Relaxed structures from a DFT study of SiH2Cl adsorbed on Sc/Si-terminated ScSi(010) (axes c < a < b)

They can include metastable forms and reference structures, such as a clean host or a free molecule. Learned potentials proposed many of the starting structures, and made any amorphous part.

A slab (ClH2Sc32Si33), relaxed in rev-vdW-DF2 with the first 32 atoms held:
68
Lattice="10.8048 0 0 -0.896 10.7675 0 0 0 25" pbc="T T F"
Sc 0.619 0.673 6
Sc 6.022 0.673 6
Sc 3.096 3.365 6
Sc 8.499 3.365 6
Sc 0.171 6.057 6
Sc 5.574 6.057 6
Sc 2.648 8.749 6
Sc 8.051 8.749 6
Si 3.321 0.673 6.562
Si 8.723 0.673 6.562
Si 0.395 3.365 6.562
Si 5.798 3.365 6.562
Si 2.873 6.057 6.562
Si 8.275 6.057 6.562
Si -0.053 8.749 6.562
Si 5.35 8.749 6.562
Si 4.559 2.019 8.182
Si 9.961 2.019 8.182
Si 1.634 4.711 8.182
Si 7.036 4.711 8.182
Si 4.111 7.403 8.182
Si 9.514 7.403 8.182
Si 1.186 10.095 8.182
Si 6.588 10.095 8.182
Sc 1.858 2.019 8.744
Sc 7.26 2.019 8.744
Sc 4.335 4.711 8.744
Sc 9.738 4.711 8.744
Sc 1.41 7.403 8.744
Sc 6.812 7.403 8.744
Sc 3.887 10.095 8.744
Sc 9.289 10.095 8.744
Sc 4.543 2.005 10.948
Sc 1.642 4.712 10.929
Sc 7.031 4.715 10.922
Sc 4.132 7.383 10.91
Sc 6.591 10.094 10.943
Sc 9.954 2.025 10.95
Sc 9.524 7.427 10.954
Sc 1.188 10.092 10.959
Si 1.86 2.03 11.522
Si 7.239 2.022 11.496
Si 4.335 4.689 11.498
Si 9.732 4.732 11.484
Si 1.417 7.395 11.472
Si 6.833 7.407 11.508
Si 3.893 10.087 11.472
Si 9.273 10.095 11.524
Si 2.717 8.686 13.024
Si 0.587 0.713 13.107
Si 8.473 3.387 13.114
Si 5.587 6.043 13.147
Si 0.179 6.098 13.142
Si 5.963 0.658 13.159
Si 3.107 3.338 13.177
Si 8.075 8.745 13.187
Sc 8.662 0.681 13.623
Sc 0.382 3.42 13.601
Sc 5.795 3.357 13.586
Sc 2.888 6.044 13.572
Sc 8.285 6.057 13.588
Sc 5.355 8.732 13.575
Sc 0.06 8.809 13.738
Sc 3.25 0.538 13.754
Si 10.552 1.343 15.377
H 0.144 2.873 15.531
Cl 1.403 9.754 15.721
H 0.675 0.906 16.467

A slab (ClH2Sc32Si33), relaxed in rev-vdW-DF2 with the first 32 atoms held:
68
Lattice="10.8048 0 0 -0.896 10.7675 0 0 0 25" pbc="T T F"
Sc 0.619 0.673 6
Sc 6.022 0.673 6
Sc 3.096 3.365 6
Sc 8.499 3.365 6
Sc 0.171 6.057 6
Sc 5.574 6.057 6
Sc 2.648 8.749 6
Sc 8.051 8.749 6
Si 3.321 0.673 6.562
Si 8.723 0.673 6.562
Si 0.395 3.365 6.562
Si 5.798 3.365 6.562
Si 2.873 6.057 6.562
Si 8.275 6.057 6.562
Si -0.053 8.749 6.562
Si 5.35 8.749 6.562
Si 4.559 2.019 8.182
Si 9.961 2.019 8.182
Si 1.634 4.711 8.182
Si 7.036 4.711 8.182
Si 4.111 7.403 8.182
Si 9.514 7.403 8.182
Si 1.186 10.095 8.182
Si 6.588 10.095 8.182
Sc 1.858 2.019 8.744
Sc 7.26 2.019 8.744
Sc 4.335 4.711 8.744
Sc 9.738 4.711 8.744
Sc 1.41 7.403 8.744
Sc 6.812 7.403 8.744
Sc 3.887 10.095 8.744
Sc 9.289 10.095 8.744
Sc 4.552 2.023 10.948
Sc 9.963 1.995 10.941
Sc 1.647 4.702 10.912
Sc 9.503 7.41 10.914
Sc 1.181 10.119 10.95
Sc 6.593 10.087 10.947
Sc 7.014 4.715 10.952
Sc 4.133 7.397 10.956
Si 9.706 4.675 11.437
Si 1.441 7.441 11.445
Si 1.848 2.029 11.523
Si 7.259 2.02 11.49
Si 4.328 4.723 11.543
Si 6.823 7.39 11.541
Si 3.886 10.09 11.498
Si 9.293 10.088 11.53
Si 0.169 6.056 12.846
Si 8.498 3.36 13.141
Si 0.616 0.689 13.189
Si 6.022 0.671 13.158
Si 3.091 3.366 13.173
Si 5.58 6.055 13.215
Si 2.655 8.747 13.155
Si 8.059 8.739 13.176
Sc 3.32 0.666 13.594
Sc 8.719 0.677 13.59
Sc 5.806 3.356 13.598
Sc 0.383 3.462 13.633
Sc 5.345 8.752 13.601
Sc 8.425 6.045 13.706
Sc 2.736 6.055 13.693
Sc -0.03 8.665 13.651
H 9.811 5.412 15.324
H 1.33 5.451 15.29
Si 0.138 6.536 15.42
Cl 0.198 6.647 17.589

A slab (ClH2Sc32Si33), relaxed in rev-vdW-DF2 with the first 32 atoms held:
68
Lattice="10.8048 0 0 -0.896 10.7675 0 0 0 25" pbc="T T F"
Sc 0.619 0.673 6
Sc 6.022 0.673 6
Sc 3.096 3.365 6
Sc 8.499 3.365 6
Sc 0.171 6.057 6
Sc 5.574 6.057 6
Sc 2.648 8.749 6
Sc 8.051 8.749 6
Si 3.321 0.673 6.562
Si 8.723 0.673 6.562
Si 0.395 3.365 6.562
Si 5.798 3.365 6.562
Si 2.873 6.057 6.562
Si 8.275 6.057 6.562
Si -0.053 8.749 6.562
Si 5.35 8.749 6.562
Si 4.559 2.019 8.182
Si 9.961 2.019 8.182
Si 1.634 4.711 8.182
Si 7.036 4.711 8.182
Si 4.111 7.403 8.182
Si 9.514 7.403 8.182
Si 1.186 10.095 8.182
Si 6.588 10.095 8.182
Sc 1.858 2.019 8.744
Sc 7.26 2.019 8.744
Sc 4.335 4.711 8.744
Sc 9.738 4.711 8.744
Sc 1.41 7.403 8.744
Sc 6.812 7.403 8.744
Sc 3.887 10.095 8.744
Sc 9.289 10.095 8.744
Sc 4.561 2.021 10.944
Sc 9.961 2.02 10.936
Sc 1.629 4.715 10.932
Sc 7.033 4.707 10.944
Sc 4.112 7.402 10.936
Sc 9.516 7.406 10.939
Sc 1.186 10.095 10.942
Sc 6.593 10.09 10.931
Si 1.86 2.024 11.499
Si 7.26 2.018 11.505
Si 4.334 4.71 11.505
Si 9.73 4.709 11.497
Si 1.413 7.405 11.497
Si 6.811 7.396 11.497
Si 3.892 10.097 11.499
Si 9.292 10.098 11.497
Si 6.038 0.658 13.123
Si 3.08 3.38 13.124
Si 0.62 0.676 13.152
Si 8.493 3.363 13.152
Si 0.168 6.06 13.156
Si 5.572 6.051 13.152
Si 8.055 8.746 13.156
Si 2.652 8.75 13.152
Sc 3.337 0.691 13.648
Sc 8.725 0.67 13.579
Sc 0.39 3.371 13.58
Sc 2.869 6.059 13.579
Sc 8.272 6.054 13.584
Sc 5.356 8.744 13.581
Sc -0.047 8.755 13.584
Sc 5.766 3.33 13.708
Si 4.119 1.521 16.208
Cl 5.66 3.208 16.242
H 4.914 0.641 17.148
H 3.183 2.223 17.169

A slab (ClH2Sc32Si33), relaxed in rev-vdW-DF2 with the first 32 atoms held:
68
Lattice="10.8048 0 0 -0.896 10.7675 0 0 0 25" pbc="T T F"
Sc 0.619 0.673 6
Sc 6.022 0.673 6
Sc 3.096 3.365 6
Sc 8.499 3.365 6
Sc 0.171 6.057 6
Sc 5.574 6.057 6
Sc 2.648 8.749 6
Sc 8.051 8.749 6
Si 3.321 0.673 6.562
Si 8.723 0.673 6.562
Si 0.395 3.365 6.562
Si 5.798 3.365 6.562
Si 2.873 6.057 6.562
Si 8.275 6.057 6.562
Si -0.053 8.749 6.562
Si 5.35 8.749 6.562
Si 4.559 2.019 8.182
Si 9.961 2.019 8.182
Si 1.634 4.711 8.182
Si 7.036 4.711 8.182
Si 4.111 7.403 8.182
Si 9.514 7.403 8.182
Si 1.186 10.095 8.182
Si 6.588 10.095 8.182
Sc 1.858 2.019 8.744
Sc 7.26 2.019 8.744
Sc 4.335 4.711 8.744
Sc 9.738 4.711 8.744
Sc 1.41 7.403 8.744
Sc 6.812 7.403 8.744
Sc 3.887 10.095 8.744
Sc 9.289 10.095 8.744
Sc 9.958 2.02 10.943
Sc 1.613 4.731 10.91
Sc 4.103 7.402 10.929
Sc 9.518 7.399 10.922
Sc 1.202 10.108 10.948
Sc 4.556 2.021 10.959
Sc 7.026 4.687 10.954
Sc 6.595 10.088 10.95
Si 1.852 2.026 11.471
Si 7.276 2.018 11.524
Si 4.329 4.719 11.472
Si 9.717 4.707 11.509
Si 1.41 7.425 11.498
Si 6.818 7.382 11.484
Si 3.885 10.083 11.522
Si 9.311 10.092 11.496
Si 3.028 3.427 13.023
Si 6.054 0.633 13.108
Si 5.566 6.016 13.142
Si 0.158 6.071 13.147
Si 8.077 8.727 13.115
Si 0.677 0.688 13.159
Si 8.475 3.368 13.187
Si 2.638 8.776 13.177
Sc 8.783 0.665 13.622
Sc 0.39 3.381 13.575
Sc 2.857 6.069 13.572
Sc 8.264 6.057 13.588
Sc 5.362 8.694 13.601
Sc -0.051 8.757 13.587
Sc 5.685 3.304 13.739
Sc 3.39 0.808 13.754
Si 6.894 0.004 15.378
H 5.598 9.243 15.532
Cl 4.339 2.358 15.719
H 5.97 0.443 16.47
